Relaxed structures from a DFT study of interstitial H in amorphous Ga-Zn oxide (Ga:Zn = 1:2)

They can include metastable forms and reference structures, such as a clean host or a free molecule. Learned potentials proposed many of the starting structures, and made any amorphous part.

A periodic cell (Ga24HO84Zn48, charge +1), relaxed in r2SCAN:
157
Lattice="12.6194 0 0 0 12.6194 0 0 0 12.6194" pbc="T T T"
O 3.092 0.056 0.053
O 3.137 3.143 0.192
O 8.443 12.261 0.245
Ga 9.944 0.667 0.337
Zn 1.925 1.661 0.309
Zn 3.272 7.631 0.366
O 6.766 9.495 0.373
Zn 11.783 10.397 0.37
Ga 2.504 10.929 0.418
Zn 7.939 7.825 0.634
O 1.505 8.41 0.607
Zn 4.785 0.507 0.978
O 11.919 3.769 1.019
O 9.533 8.774 1
Zn 8.397 10.525 1.019
O 2.322 5.95 1.057
Ga 5.202 9.777 1.321
Ga 6.121 3.486 1.427
Ga 3.187 4.439 1.529
O 4.984 4.923 1.631
O 11.667 7.077 1.562
Zn 5.734 6.638 1.698
O 0.785 1.186 1.775
Ga 1.018 6.938 1.869
O 10.317 1.452 1.969
O 5.383 1.946 2.049
O 4.552 8.188 2.048
Ga 11.981 2.272 2.104
Zn 11.324 5.174 2.233
O 11.888 9.9 2.168
O 2.231 10.903 2.234
O 5.198 11.427 2.153
O 7.517 6.98 2.508
Ga 10.731 8.536 2.455
O 7.517 3.821 2.557
O 8.059 10.419 2.92
Zn 0.978 9.649 3.036
Zn 1.524 12.599 3.028
O 2.894 3.674 3.149
Zn 6.798 11.886 3.2
O 7.9 0.733 3.277
O 0.379 5.564 3.322
Ga 8.002 5.379 3.412
O 1.732 7.752 3.449
Zn 4.179 2.307 3.54
O 9.833 5.332 3.463
Zn 7.939 8.57 3.608
Ga 9.63 1.082 3.71
O 3.304 0.625 3.786
O 12.003 2.873 3.819
Zn 3.971 11.438 3.783
Zn 7.305 2.424 3.904
Zn 1.145 3.789 3.923
Zn 3.642 8.334 3.87
O 9.95 8.745 4.097
O 10.597 12.275 4.226
Zn 9.48 10.763 4.265
Zn 10.522 3.901 4.543
H 4.093 6.083 4.793
Ga 0.809 6.679 4.8
O 6.432 8.777 4.774
O 9.14 2.488 4.915
O 6.891 5.365 4.898
O 0.413 9.537 4.884
O 3.365 9.985 4.868
O 1.169 12.1 4.944
O 5.695 2.273 5.035
O 5.771 11.788 5.032
O 4.345 6.95 5.144
Zn 2.219 1.049 5.431
O 1.564 2.825 5.592
Zn 6.331 7.057 5.647
Zn 11.375 8.964 5.641
Zn 11.928 12.249 5.58
Ga 1.768 10.358 5.745
O 11.971 7.141 5.835
Ga 6.587 10.272 5.799
O 1.969 5.734 5.889
O 8.385 10.671 5.911
Ga 5.411 0.709 6.016
Zn 6.109 3.952 6.057
O 11.022 4.049 6.435
Zn 12.494 2.785 6.617
O 3.689 0.828 6.733
Zn 2.552 4.052 6.666
O 11.098 10.654 6.678
Zn 3.216 6.926 6.845
O 12.082 0.965 6.944
Zn 9.271 3.234 6.892
Zn 11.224 5.875 7.052
O 4.418 3.804 7.202
O 2.092 8.468 7.224
O 7.544 4.031 7.388
O 7.136 7.163 7.434
O 6.129 9.947 7.541
Ga 9.392 10.642 7.453
O 1.638 10.995 7.51
O 6.129 0.651 7.745
Zn 2.829 12.336 8.095
Ga 7.843 5.646 8.209
Zn 12.413 10.908 8.239
Zn 10.859 0.672 8.34
Zn 4.205 2.141 8.28
O 1.05 3.263 8.273
O 9.687 5.82 8.333
Ga 0.699 7.903 8.339
Zn 7.915 0.828 8.415
O 9.304 12.154 8.447
O 9.577 2.183 8.539
O 0.019 6.208 8.476
O 4.09 6.521 8.476
Ga 7.188 8.72 8.464
O 8.977 9.221 8.588
Zn 5.698 11.501 8.636
O 11.978 9.07 8.659
Zn 2.82 9.639 8.693
Zn 5.006 4.886 8.756
Ga 0.651 4.712 9.336
O 2.928 1.128 9.445
Zn 1.026 1.641 9.359
O 3.869 11.118 9.361
O 12.44 12.505 9.459
O 6.653 5.548 9.754
Zn 10.463 8.659 9.802
O 1.831 8.342 9.881
O 4.77 3.23 9.954
Ga 10.337 5.467 10.03
Zn 2.992 6.776 10.038
O 6.33 8.487 10.071
O 6.701 11.215 10.211
O 7.548 1.627 10.268
Ga 9.171 2.551 10.299
O 2.125 5.063 10.315
O 11.776 4.362 10.361
O 9.057 4.313 10.696
Ga 5.904 6.921 10.829
Zn 3.797 12.571 10.805
O 10.038 7.032 10.889
Ga 5.976 2.334 11.014
Zn 3.232 3.789 11.07
Zn 5.728 9.949 11.215
Ga 0.029 12.488 11.3
O 0.623 1.667 11.375
Zn 0.866 8.948 11.427
Zn 7.314 12.504 11.378
O 4.236 6.871 11.517
O 11.562 9.172 11.498
O 10.242 1.902 11.614
Zn 7.562 4.94 11.595
O 5.433 0.718 11.697
Zn 11.825 3.105 11.842
O 1.071 10.986 11.852
O 6.653 3.416 12.305
O 6.874 6.527 12.415
Zn 10.897 7.633 12.457
O 4.046 9.961 12.462
O 11.307 12.155 12.477

A periodic cell (Ga24HO84Zn48, charge +1), relaxed in HSE06:
157
Lattice="12.6194 0 0 0 12.6194 0 0 0 12.6194" pbc="T T T"
O 3.093 0.07 0.047
O 3.115 3.16 0.2
O 8.454 12.249 0.23
Ga 9.942 0.664 0.331
Zn 1.917 1.666 0.305
Zn 3.267 7.617 0.375
O 6.756 9.488 0.387
Zn 11.788 10.409 0.364
Ga 2.509 10.951 0.416
Zn 7.929 7.822 0.642
O 1.5 8.392 0.609
Zn 4.795 0.503 0.97
O 11.894 3.764 1.016
O 9.53 8.764 0.999
Zn 8.392 10.52 1.017
O 2.324 5.947 1.078
Ga 5.189 9.779 1.319
Ga 6.115 3.492 1.421
Ga 3.188 4.438 1.544
O 4.982 4.926 1.629
O 11.666 7.076 1.567
Zn 5.732 6.638 1.717
O 0.784 1.204 1.78
Ga 1.013 6.936 1.871
O 10.318 1.439 1.964
O 5.373 1.957 2.035
O 4.549 8.192 2.048
Ga 11.971 2.273 2.097
Zn 11.324 5.176 2.238
O 11.881 9.897 2.156
O 2.219 10.915 2.224
O 5.201 11.424 2.154
Ga 10.731 8.536 2.444
O 7.517 6.974 2.512
O 7.504 3.824 2.553
O 8.065 10.415 2.918
Zn 0.969 9.654 3.023
Zn 1.529 12.61 3.023
O 2.904 3.678 3.162
Zn 6.804 11.872 3.215
O 7.897 0.729 3.253
O 0.384 5.565 3.318
Ga 8.001 5.372 3.411
O 1.714 7.757 3.447
Zn 4.187 2.303 3.536
O 9.825 5.309 3.462
Zn 7.951 8.568 3.609
Ga 9.62 1.073 3.697
O 3.302 0.63 3.793
O 12.003 2.884 3.801
Zn 3.979 11.45 3.782
Zn 7.308 2.414 3.888
Zn 1.146 3.784 3.919
Zn 3.619 8.337 3.871
O 9.96 8.743 4.086
O 10.584 12.276 4.224
Zn 9.481 10.755 4.27
Zn 10.518 3.881 4.546
H 4.081 6.106 4.805
Ga 0.81 6.675 4.793
O 6.463 8.772 4.79
O 9.137 2.47 4.906
O 6.89 5.361 4.893
O 0.415 9.561 4.876
O 3.348 10 4.853
O 1.159 12.127 4.94
O 5.71 2.26 5.039
O 5.779 11.779 5.041
O 4.348 6.967 5.145
Zn 2.229 1.061 5.436
O 1.557 2.832 5.602
Zn 6.338 7.052 5.65
Zn 11.391 8.959 5.631
Zn 11.913 12.262 5.577
Ga 1.758 10.402 5.72
O 11.973 7.133 5.819
Ga 6.602 10.267 5.807
O 1.991 5.751 5.869
O 8.392 10.674 5.917
Ga 5.423 0.703 6.022
Zn 6.118 3.941 6.054
O 11.018 4.049 6.434
Zn 12.496 2.785 6.642
Zn 2.568 4.072 6.627
O 3.702 0.827 6.732
O 11.099 10.648 6.681
Zn 3.22 6.947 6.848
O 12.053 0.97 6.944
Zn 9.277 3.229 6.897
Zn 11.228 5.875 7.052
O 4.418 3.799 7.198
O 2.084 8.46 7.245
O 7.55 4.035 7.383
O 7.143 7.152 7.44
O 6.144 9.93 7.541
Ga 9.399 10.637 7.455
O 1.647 10.999 7.492
O 6.146 0.616 7.736
Zn 2.853 12.324 8.088
Ga 7.849 5.64 8.212
Zn 12.425 10.902 8.228
Zn 4.174 2.152 8.281
O 1.031 3.261 8.298
O 9.687 5.816 8.339
Zn 10.852 0.663 8.353
Zn 7.919 0.819 8.42
Ga 0.701 7.902 8.359
O 9.566 2.174 8.544
O 0.03 6.206 8.468
O 4.085 6.508 8.476
Ga 7.199 8.707 8.464
O 9.304 12.14 8.453
O 8.979 9.219 8.586
Zn 5.709 11.475 8.641
O 11.986 9.07 8.669
Zn 2.814 9.637 8.69
Zn 5.007 4.88 8.754
Ga 0.647 4.718 9.345
O 2.921 1.119 9.438
Zn 1.026 1.64 9.374
O 3.872 11.116 9.352
O 12.44 12.5 9.46
O 6.654 5.544 9.752
Zn 10.466 8.663 9.808
O 1.833 8.344 9.89
O 4.758 3.23 9.963
Ga 10.332 5.469 10.034
Zn 2.996 6.778 10.039
O 6.348 8.471 10.07
O 6.696 11.214 10.227
O 7.54 1.636 10.268
Ga 9.162 2.553 10.298
O 2.117 5.071 10.322
O 11.775 4.382 10.373
O 9.058 4.311 10.694
Ga 5.91 6.913 10.83
Zn 3.801 12.571 10.799
O 10.049 7.032 10.889
Ga 5.97 2.337 11.012
Zn 3.233 3.812 11.085
Zn 5.758 9.926 11.224
Ga 0.025 12.487 11.295
O 0.612 1.662 11.379
Zn 0.873 8.954 11.436
Zn 7.314 12.516 11.374
O 4.244 6.891 11.513
O 11.57 9.173 11.505
O 10.226 1.903 11.613
Zn 7.563 4.933 11.595
O 5.434 0.724 11.692
Zn 11.807 3.11 11.839
O 1.072 10.996 11.86
O 6.64 3.419 12.301
O 6.879 6.523 12.408
Zn 10.899 7.64 12.457
O 4.045 9.984 12.467
O 11.304 12.161 12.466

A periodic cell (Ga24HO84Zn48, charge -1), relaxed in r2SCAN:
157
Lattice="12.6194 0 0 0 12.6194 0 0 0 12.6194" pbc="T T T"
Ga 9.961 0.529 0.142
O 8.413 12.216 0.131
O 3.074 0.123 0.197
Zn 2.041 1.837 0.191
O 3.307 3.299 0.303
O 1.949 8.774 0.416
Ga 2.536 10.803 0.439
O 6.754 9.418 0.475
Zn 11.149 10.107 0.46
Zn 3.352 7.336 0.55
O 9.533 8.876 0.628
O 12.038 3.772 0.667
O 12.308 7.027 0.745
Zn 7.888 7.783 0.839
Zn 4.833 0.536 0.996
Zn 8.38 10.48 0.972
O 2.289 5.815 1.187
Zn 0.355 5.333 1.352
Ga 5.197 9.749 1.396
Ga 6.203 3.657 1.456
O 10.345 1.415 1.689
Ga 0.666 8.248 1.716
Ga 11.884 2.395 1.842
Ga 3.335 4.465 1.78
O 1.058 1.848 1.949
O 5.087 5.083 1.896
O 5.519 2.034 2.004
O 12.249 9.741 1.999
O 4.448 8.193 2.115
O 5.301 11.438 2.209
O 2.231 11.03 2.26
O 7.653 3.913 2.583
H 11.084 7.321 2.616
Zn 1.76 0.255 2.726
O 7.502 7.065 2.684
O 8.213 10.442 2.93
O 8.117 0.751 3.249
Zn 5.385 6.569 3.16
Zn 6.937 11.938 3.208
O 1.481 7.705 3.318
O 0.183 4.983 3.369
O 3.08 3.724 3.466
Zn 0.516 10.614 3.451
Ga 9.9 1.225 3.624
Zn 4.387 2.271 3.553
Ga 7.933 5.447 3.561
O 11.594 2.483 3.661
Zn 1.064 3.227 3.667
Zn 8.012 8.666 3.717
O 3.416 0.65 3.759
Zn 3.301 8.361 3.801
Zn 3.985 11.413 3.768
Zn 7.446 2.4 3.892
Ga 10.576 7.225 4.05
O 10.662 12.274 4.185
O 9.609 5.622 4.271
Zn 10.743 4.031 4.418
Ga 0.808 6.365 4.44
Zn 9.501 10.808 4.398
O 0.935 12.298 4.512
O 6.524 5.5 4.77
O 9.807 8.762 4.777
O 6.497 8.912 4.843
O 9.198 2.605 4.856
O 4.333 7.061 4.861
O 3.297 9.996 4.87
O 5.806 2.269 5.03
O 5.734 11.852 5.01
O 0.321 9.68 5.145
Zn 2.213 0.868 5.356
O 11.865 6.975 5.434
O 1.56 2.695 5.465
Zn 2.907 4.112 5.616
Zn 11.926 12.425 5.606
O 1.921 5.749 5.737
Zn 6.112 7.243 5.749
Ga 6.59 10.409 5.851
Zn 6.049 4.005 5.995
Ga 1.883 9.912 6.006
O 8.334 10.99 6.014
Ga 5.383 0.756 6.053
Zn 11.388 9.069 6.097
O 11.211 3.981 6.363
Zn 3.322 6.834 6.555
O 3.633 0.885 6.7
Zn 0.082 2.807 6.718
Zn 9.345 3.284 6.726
Zn 11.32 5.807 6.937
O 11.021 10.933 6.852
O 4.308 3.858 7.017
O 12.202 0.99 7.097
O 7.584 4.107 7.18
O 2.207 8.421 7.171
O 7.146 7.207 7.403
O 6.111 9.947 7.564
Ga 9.293 10.799 7.569
O 1.714 10.975 7.56
O 6.209 0.495 7.667
Ga 7.867 5.659 8.103
Zn 2.995 12.332 8.083
O 9.733 5.733 8.184
O 11.97 8.901 8.195
Zn 12.455 10.925 8.214
Zn 7.896 0.935 8.324
Zn 3.431 2.566 8.285
O 0.177 6.103 8.267
O 4.061 6.526 8.301
Ga 0.812 7.809 8.286
Zn 10.828 0.66 8.365
O 9.516 2.221 8.399
O 1.318 3.093 8.37
Ga 7.159 8.727 8.495
Zn 4.989 4.898 8.647
O 8.962 9.255 8.575
Zn 5.761 11.501 8.707
O 9.244 12.232 8.676
Zn 2.868 9.684 8.821
Ga 0.817 4.646 9.243
Zn 0.944 1.426 9.389
O 3.932 11.141 9.404
O 2.868 1.07 9.469
O 12.358 12.394 9.527
O 6.692 5.499 9.637
Zn 10.539 8.665 9.659
O 1.829 8.346 9.81
Ga 10.433 5.387 9.872
Zn 3.097 6.83 9.927
O 4.592 3.424 9.969
O 6.182 8.434 10.042
O 11.84 4.2 10.066
O 7.438 1.762 10.216
Ga 9.138 2.518 10.184
O 6.794 11.16 10.246
O 2.079 5.228 10.374
O 10.259 6.99 10.648
O 9.212 4.253 10.686
Ga 6.005 6.828 10.86
Zn 3.689 12.556 10.901
Ga 5.822 2.463 10.964
O 11.604 9.281 11.273
Zn 5.853 9.921 11.302
Zn 7.234 12.616 11.309
O 0.624 1.501 11.446
O 10.283 1.701 11.351
Zn 3.459 4.424 11.395
Zn 0.879 9.098 11.37
Ga 0.065 12.284 11.359
Zn 7.709 4.892 11.544
O 4.277 6.531 11.503
Zn 11.833 2.96 11.566
O 1.409 11.041 11.564
O 5.38 0.805 11.655
O 7.197 6.545 12.219
O 6.539 3.554 12.274
Zn 10.838 7.637 12.336
O 4.231 10.175 12.472
O 11.369 11.966 12.578

A periodic cell (Ga24HO84Zn48, charge -1), relaxed in HSE06:
157
Lattice="12.6194 0 0 0 12.6194 0 0 0 12.6194" pbc="T T T"
Ga 9.96 0.528 0.141
O 8.417 12.215 0.13
O 3.071 0.129 0.188
Zn 2.031 1.838 0.202
O 3.289 3.308 0.305
O 1.95 8.773 0.416
Ga 2.534 10.81 0.435
O 6.745 9.418 0.48
Zn 11.161 10.108 0.459
Zn 3.349 7.333 0.555
O 9.532 8.881 0.628
O 12.032 3.769 0.672
O 12.308 7.027 0.744
Zn 7.883 7.785 0.834
Zn 4.831 0.534 0.991
Zn 8.373 10.477 0.971
O 2.292 5.812 1.192
Zn 0.349 5.336 1.352
Ga 5.189 9.754 1.392
Ga 6.197 3.658 1.456
O 10.351 1.407 1.685
Ga 0.667 8.244 1.711
Ga 11.875 2.398 1.845
Ga 3.333 4.463 1.784
O 5.082 5.079 1.902
O 1.045 1.85 1.958
O 5.507 2.042 1.997
O 12.259 9.736 1.995
O 4.449 8.201 2.113
O 2.223 11.041 2.247
O 5.299 11.435 2.209
O 7.645 3.918 2.578
H 11.11 7.32 2.618
Zn 1.755 0.258 2.737
O 7.502 7.068 2.682
O 8.209 10.445 2.931
O 8.114 0.757 3.237
Zn 5.388 6.572 3.159
Zn 6.938 11.937 3.216
O 1.479 7.706 3.315
O 0.197 4.984 3.365
Zn 0.538 10.596 3.45
O 3.084 3.72 3.466
Ga 9.893 1.228 3.618
Zn 4.39 2.265 3.554
Ga 7.931 5.451 3.55
O 11.574 2.49 3.653
Zn 1.062 3.229 3.666
Zn 8.017 8.67 3.718
O 3.414 0.649 3.763
Zn 3.306 8.354 3.801
Zn 3.989 11.417 3.769
Zn 7.447 2.401 3.884
Ga 10.585 7.219 4.049
O 9.609 5.624 4.241
O 10.647 12.284 4.189
Zn 10.721 4.022 4.429
Ga 0.809 6.366 4.433
Zn 9.499 10.81 4.395
O 0.937 12.295 4.512
O 6.535 5.496 4.767
O 9.816 8.756 4.765
O 9.19 2.599 4.859
O 4.346 7.066 4.866
O 6.512 8.91 4.854
O 3.283 9.998 4.858
O 5.81 2.26 5.032
O 5.742 11.846 5.017
O 0.328 9.678 5.15
Zn 2.213 0.874 5.354
O 11.866 6.965 5.432
O 1.551 2.696 5.464
Zn 2.897 4.114 5.611
Zn 11.924 12.425 5.594
O 1.929 5.758 5.723
Zn 6.133 7.239 5.746
Ga 6.599 10.405 5.856
Zn 6.053 3.997 5.994
Ga 1.885 9.911 6.008
O 8.339 10.978 6.016
Ga 5.386 0.75 6.054
Zn 11.392 9.069 6.091
O 11.204 3.979 6.367
Zn 3.32 6.841 6.555
O 3.638 0.876 6.694
Zn 0.076 2.796 6.722
Zn 9.341 3.278 6.734
Zn 11.329 5.801 6.944
O 11.021 10.925 6.853
O 4.306 3.859 7.014
O 12.18 0.986 7.088
O 7.581 4.11 7.183
O 2.204 8.426 7.173
O 7.155 7.201 7.412
O 6.125 9.939 7.565
Ga 9.296 10.793 7.567
O 1.721 10.975 7.554
O 6.213 0.479 7.66
Ga 7.871 5.655 8.107
Zn 3.001 12.334 8.083
O 9.732 5.728 8.193
O 11.976 8.903 8.2
Zn 12.461 10.934 8.204
Zn 7.891 0.928 8.336
Zn 3.427 2.572 8.286
O 0.191 6.107 8.265
O 4.06 6.524 8.301
Ga 0.814 7.815 8.288
Zn 10.822 0.657 8.369
O 9.507 2.215 8.408
O 1.305 3.1 8.38
Ga 7.167 8.72 8.495
Zn 4.988 4.898 8.646
O 8.962 9.258 8.577
Zn 5.768 11.484 8.71
O 9.24 12.225 8.666
Zn 2.866 9.688 8.814
Ga 0.813 4.654 9.25
Zn 0.952 1.439 9.414
O 3.932 11.145 9.394
O 2.868 1.073 9.465
O 12.361 12.401 9.526
O 6.695 5.499 9.635
Zn 10.543 8.663 9.664
O 1.835 8.348 9.804
Ga 10.428 5.386 9.878
Zn 3.096 6.825 9.927
O 4.596 3.426 9.974
O 6.194 8.428 10.04
O 11.84 4.214 10.074
O 7.434 1.769 10.221
Ga 9.132 2.519 10.187
O 6.784 11.168 10.261
O 2.079 5.225 10.373
O 10.268 6.987 10.647
O 9.211 4.25 10.689
Ga 6.011 6.823 10.853
Zn 3.697 12.562 10.897
Ga 5.822 2.468 10.968
Zn 7.232 0.003 11.316
O 11.611 9.271 11.28
Zn 5.866 9.907 11.306
O 10.269 1.707 11.356
Zn 3.462 4.43 11.397
Zn 0.887 9.098 11.369
Ga 0.059 12.287 11.355
O 0.613 1.502 11.451
O 4.285 6.534 11.497
Zn 11.819 2.968 11.571
Zn 7.712 4.888 11.553
O 1.398 11.046 11.573
O 5.381 0.816 11.656
O 7.209 6.551 12.203
O 6.534 3.557 12.277
Zn 10.837 7.64 12.337
O 4.229 10.186 12.474
O 11.358 11.966 12.561

A periodic cell (Ga24O84Zn48), relaxed in r2SCAN:
156
Lattice="12.6194 0 0 0 12.6194 0 0 0 12.6194" pbc="T T T"
Ga 9.942 0.515 0.128
O 8.381 12.224 0.125
O 3.073 0.09 0.173
Zn 2.047 1.813 0.166
O 3.302 3.28 0.297
Ga 2.514 10.809 0.443
O 1.83 8.667 0.452
O 6.717 9.412 0.452
Zn 11.135 10.092 0.516
Zn 3.292 7.297 0.562
O 12.037 3.743 0.673
O 9.503 8.871 0.685
Zn 7.863 7.782 0.766
Zn 8.345 10.481 0.934
Zn 4.827 0.513 0.968
O 2.198 5.783 1.214
O 11.969 6.988 1.277
Ga 6.141 3.626 1.414
Zn 0.285 5.3 1.43
Ga 5.16 9.709 1.385
O 10.332 1.405 1.675
Ga 11.902 2.335 1.816
Ga 3.283 4.441 1.773
Ga 0.615 8.234 1.821
O 1.075 1.802 1.924
O 5.04 5.053 1.897
O 5.509 1.994 1.995
O 4.416 8.156 2.119
O 12.185 9.724 2.094
O 5.27 11.409 2.185
O 2.201 11 2.258
O 7.625 3.878 2.498
O 7.465 7.062 2.619
Zn 1.769 0.228 2.736
O 8.183 10.473 2.9
Zn 5.37 6.55 3.136
Zn 6.891 11.961 3.17
O 8.128 0.721 3.313
Ga 7.921 5.427 3.419
O 1.492 7.659 3.378
Zn 4.38 2.249 3.545
O 3.05 3.689 3.46
O 0.132 4.926 3.466
Zn 0.478 10.643 3.485
Ga 9.917 1.239 3.611
O 11.648 2.408 3.644
Zn 7.96 8.69 3.592
Zn 1.07 3.145 3.675
O 3.418 0.621 3.77
Zn 7.452 2.405 3.848
Zn 3.32 8.325 3.832
Zn 3.99 11.385 3.772
O 9.725 5.597 3.854
Ga 10.503 7.156 4.227
O 10.678 12.289 4.196
Zn 9.434 10.902 4.347
Zn 10.87 4.023 4.36
Ga 0.85 6.305 4.475
O 0.936 12.285 4.538
O 9.857 8.764 4.599
O 6.624 5.478 4.741
O 9.23 2.677 4.777
O 6.52 8.879 4.818
O 4.365 7.006 4.873
O 3.319 9.968 4.879
O 5.82 2.256 5.006
O 5.75 11.826 4.997
O 0.35 9.632 5.146
Zn 2.226 0.844 5.374
O 11.859 6.935 5.441
O 1.568 2.669 5.487
Zn 2.924 4.076 5.626
Zn 11.925 12.455 5.626
Zn 6.162 7.206 5.724
O 1.939 5.714 5.785
Ga 6.599 10.375 5.835
Ga 5.398 0.74 6.032
Zn 6.088 3.99 5.971
Ga 1.905 9.888 6.015
O 8.366 10.896 6.007
Zn 11.425 9.118 6.116
O 11.214 3.991 6.325
Zn 3.352 6.811 6.575
O 3.655 0.871 6.702
Zn 0.09 2.81 6.734
Zn 9.357 3.253 6.681
O 11.028 10.924 6.865
O 4.343 3.84 6.997
Zn 11.351 5.761 7.026
O 12.197 0.999 7.125
O 7.622 4.1 7.159
O 2.221 8.399 7.185
O 7.173 7.186 7.394
O 6.226 0.462 7.641
O 6.129 9.921 7.551
Ga 9.298 10.762 7.59
O 1.719 10.953 7.561
Ga 7.878 5.637 8.113
Zn 3.009 12.304 8.072
O 9.746 5.756 8.232
O 11.965 8.88 8.224
Zn 12.468 10.903 8.231
Zn 7.901 0.928 8.299
Zn 3.439 2.541 8.272
O 0.203 6.091 8.288
O 4.052 6.5 8.331
Ga 0.823 7.804 8.305
Zn 10.822 0.637 8.386
O 9.515 2.205 8.373
O 1.323 3.085 8.377
Ga 7.161 8.701 8.501
Zn 4.992 4.873 8.629
O 8.975 9.22 8.606
Zn 5.776 11.478 8.689
O 9.232 12.211 8.672
Zn 2.891 9.655 8.824
Ga 0.825 4.624 9.27
Zn 0.936 1.4 9.376
O 3.946 11.117 9.398
O 2.854 1.041 9.453
O 12.346 12.364 9.536
O 6.684 5.472 9.625
Zn 10.536 8.618 9.727
O 1.834 8.338 9.826
O 4.572 3.392 9.938
Ga 10.428 5.366 9.922
Zn 3.08 6.804 9.949
O 6.154 8.405 10.029
O 11.834 4.174 10.066
O 7.433 1.74 10.193
Ga 9.136 2.494 10.164
O 6.779 11.116 10.243
O 2.052 5.217 10.426
O 9.196 4.221 10.69
O 10.302 6.948 10.748
Ga 5.975 6.798 10.846
Ga 5.808 2.43 10.925
Zn 3.687 12.54 10.875
O 10.282 1.672 11.328
Zn 5.79 9.897 11.28
Zn 7.226 12.589 11.276
O 0.616 1.476 11.442
Zn 3.473 4.397 11.381
Zn 0.871 9.079 11.376
O 11.594 9.194 11.37
Ga 0.046 12.268 11.368
Zn 7.684 4.857 11.533
O 4.256 6.497 11.524
O 5.371 0.778 11.629
Zn 11.83 2.936 11.565
O 1.376 11.009 11.584
O 6.479 3.541 12.237
O 7.175 6.514 12.196
Zn 10.836 7.582 12.461
O 4.157 10.079 12.47
O 11.343 11.938 12.581

A periodic cell (Ga24HO84Zn48, charge +1), relaxed in r2SCAN:
157
Lattice="12.6194 0 0 0 12.6194 0 0 0 12.6194" pbc="T T T"
O 3.101 0.005 0.086
O 8.507 12.148 0.216
Ga 9.972 0.601 0.301
Zn 2.009 1.677 0.296
O 3.154 3.233 0.275
Zn 11.85 10.375 0.307
Zn 3.501 7.537 0.387
O 1.698 8.543 0.406
O 6.738 9.443 0.439
Ga 2.497 10.822 0.399
Zn 7.646 7.71 0.922
Zn 4.781 0.514 1.03
O 11.926 3.748 1.008
Zn 8.417 10.406 0.997
O 2.273 6.019 1.073
O 9.451 8.59 1.067
Ga 5.18 9.743 1.393
Ga 6.022 3.633 1.471
O 11.746 7.088 1.51
Ga 3.131 4.52 1.628
Ga 1.038 7.251 1.592
O 0.842 1.216 1.75
O 10.308 1.438 1.905
O 4.916 5.068 1.854
O 5.351 2.023 2.051
Ga 11.982 2.226 2.061
O 4.462 8.199 2.137
O 11.875 9.855 2.103
Zn 11.381 5.205 2.17
O 2.185 10.892 2.217
O 5.223 11.426 2.187
Ga 10.722 8.501 2.448
O 7.502 3.833 2.532
O 7.361 6.985 2.71
O 8.124 10.389 2.918
Zn 1.563 -0.001 3
Zn 5.375 6.502 3.106
Zn 0.89 9.785 3.105
O 2.818 3.727 3.239
Zn 6.864 11.86 3.173
O 7.959 0.707 3.291
Ga 8.02 5.355 3.417
O 9.84 5.362 3.41
O 1.521 7.734 3.357
Zn 4.146 2.356 3.543
O 0.091 5.305 3.638
Ga 9.695 1.139 3.691
Zn 8.028 8.565 3.712
O 3.31 0.648 3.78
Zn 7.291 2.392 3.829
O 11.931 2.619 3.84
Zn 4.029 11.479 3.817
Zn 3.45 8.389 3.884
Zn 1.039 3.623 3.968
O 10.027 8.743 4.131
Zn 9.515 10.808 4.248
O 10.639 12.305 4.208
Zn 10.635 3.95 4.473
Ga 0.653 6.673 4.697
O 9.153 2.557 4.847
O 6.726 5.402 4.788
O 6.509 8.815 4.827
H 2.712 5.5 4.946
O 4.373 6.954 4.863
O 0.404 9.566 4.922
O 3.335 10.045 4.86
O 1.163 12.122 4.935
O 5.699 2.268 5.006
O 5.805 11.817 5.038
Zn 2.234 1.038 5.445
Zn 11.93 12.308 5.589
O 1.571 2.811 5.661
O 2.081 5.698 5.666
Zn 6.222 7.106 5.696
Zn 11.378 9.007 5.706
Ga 6.643 10.323 5.81
Ga 1.765 10.407 5.758
O 8.438 10.739 5.908
Ga 5.416 0.73 6.015
Zn 6.074 3.967 5.994
O 12.078 7.208 5.979
O 11.055 4.048 6.395
Zn 3.439 7.011 6.614
O 3.697 0.788 6.728
Zn 12.489 2.783 6.665
O 11.118 10.702 6.726
Zn 9.281 3.211 6.798
Zn 2.579 3.892 6.866
O 12.088 0.975 6.989
Zn 11.259 5.844 7.061
O 2.197 8.441 7.105
O 4.464 3.702 7.221
O 7.572 4.058 7.251
O 7.164 7.175 7.398
O 6.19 9.989 7.547
Ga 9.402 10.673 7.474
O 1.661 10.978 7.531
O 6.097 0.692 7.785
Ga 7.862 5.631 8.145
Zn 2.866 12.312 8.114
Ga 0.781 7.857 8.187
Zn 4.356 2.046 8.349
O 1.155 3.283 8.294
O 9.709 5.772 8.295
O 3.994 6.372 8.306
Zn 12.443 10.904 8.27
Zn 10.855 0.658 8.371
Zn 7.899 0.843 8.43
O 0.152 6.144 8.383
O 9.543 2.175 8.486
Ga 7.216 8.722 8.454
O 9.284 12.159 8.504
O 12.07 9.027 8.605
O 9.014 9.208 8.563
Zn 2.885 9.608 8.628
Zn 5.048 4.845 8.73
Zn 5.721 11.489 8.682
Zn 1.116 1.644 9.379
Ga 0.734 4.726 9.383
O 3.896 11.085 9.361
O 2.993 1.083 9.469
O 12.46 12.515 9.462
O 6.683 5.496 9.66
Zn 10.538 8.602 9.714
O 1.893 8.309 9.763
O 4.778 3.224 9.997
Ga 10.37 5.399 9.985
Zn 3.095 6.785 9.962
O 6.247 8.47 9.988
O 7.549 1.631 10.32
Ga 9.205 2.495 10.271
O 11.821 4.303 10.31
O 6.708 11.187 10.259
O 2.16 5.12 10.396
O 9.132 4.243 10.7
Ga 6.037 6.879 10.812
O 10.168 6.994 10.774
Zn 3.822 12.51 10.851
Ga 5.975 2.337 11.081
Zn 3.335 3.914 11.164
Zn 0.879 8.971 11.242
Zn 5.76 9.885 11.25
Ga 0.087 12.506 11.296
O 0.689 1.681 11.371
Zn 7.311 12.489 11.418
O 4.335 6.767 11.453
O 11.581 9.145 11.474
O 10.298 1.819 11.555
Zn 7.649 4.862 11.596
O 5.45 0.711 11.751
Zn 11.846 3.078 11.825
O 1.114 10.978 11.767
O 7.205 6.556 12.175
O 6.531 3.515 12.341
Zn 10.729 7.668 12.424
O 4.103 9.951 12.479
O 11.405 12.159 12.512
